Relaxed crystal structures

Gd3CuO6 (Cmc21), relaxed in r2SCAN:
{"group": "Cmc2_1", "cell": {"a": 8.932, "b": 11.174, "c": 5.524}, "sites": [["Gd", "4a", 0, 0.1039, 0], ["Gd", "8b", 0.1928, 0.3938, 0.0453], ["Cu", "4a", 0, 0.3127, 0.5717], ["O", "4a", 0, 0.2842, 0.2382], ["O", "4a", 0, 0.4589, 0.7516], ["O", "8b", 0.155, 0.2403, 0.7555], ["O", "8b", 0.1601, 0.0144, 0.2752]]}
